Relaxed structures: Cu2AlN2I

Films of Cu2AlN2I with (100) faces were cut to different thicknesses. Each has the bulk's composition, and bare surfaces. The in-plane lattice was held at the bulk's, and all atoms relaxed.

The (100) surface of Cu2AlN2I (I-4m2), 3.8 Å film, relaxed in PBE (Quantum ESPRESSO):
12
Lattice="3.8199 0 0 0 11.3305 0 0 0 14.9083" pbc="T T F"
I 1.91 4.793 5.112
Cu 0 5.811 6.947
N 1.91 9.817 6.923
N 0 7.654 7.078
Cu 1.91 7.728 7.185
Al 0 9.519 7.163
Cu 0 2.063 7.724
Al 1.91 3.854 7.746
N 1.91 1.989 7.83
Cu 1.91 0.146 7.961
N 0 4.152 7.985
I 0 10.458 9.796

The (100) surface of Cu2AlN2I (I-4m2), 5.7 Å film, relaxed in PBE (Quantum ESPRESSO):
18
Lattice="3.8199 0 0 0 11.3305 0 0 0 16.8166" pbc="T T F"
I 1.91 5.654 6.377
N 1.91 9.328 6.4
Cu 1.91 0.027 6.482
Cu 0 2.316 6.474
Al 0 8.945 6.644
N 1.91 1.953 6.663
I 0 0.089 8.408
Al 1.91 2.778 8.408
N 0 3.368 8.408
Cu 0 5.347 8.408
N 0 8.257 8.408
Cu 1.91 8.694 8.408
N 1.91 1.953 10.154
Al 0 8.945 10.172
Cu 1.91 0.027 10.335
Cu 0 2.316 10.343
I 1.91 5.654 10.44
N 1.91 9.328 10.417

The (100) surface of Cu2AlN2I (I-4m2), 7.6 Å film, relaxed in PBE (Quantum ESPRESSO):
24
Lattice="3.8199 0 0 0 11.3305 0 0 0 18.7249" pbc="T T F"
I 1.91 4.332 3.602
Cu 0 4.979 5.359
Cu 0 1.429 6.148
N 1.91 1.366 6.233
I 1.91 6.655 6.547
N 0 3.521 6.73
Al 1.91 3.109 6.938
Cu 1.91 11.089 7.068
N 1.91 9.489 7.986
Al 0 9.151 8.139
Cu 0 3.806 8.719
N 1.91 3.39 8.772
N 0 9.056 9.953
Cu 1.91 9.471 10.005
Al 1.91 3.486 10.585
N 0 3.824 10.739
Cu 0 5.424 11.657
Al 0 8.774 11.787
N 1.91 9.186 11.995
I 0 0.99 12.178
N 0 7.032 12.492
Cu 1.91 7.094 12.577
Cu 1.91 10.644 13.366
I 0 9.998 15.123
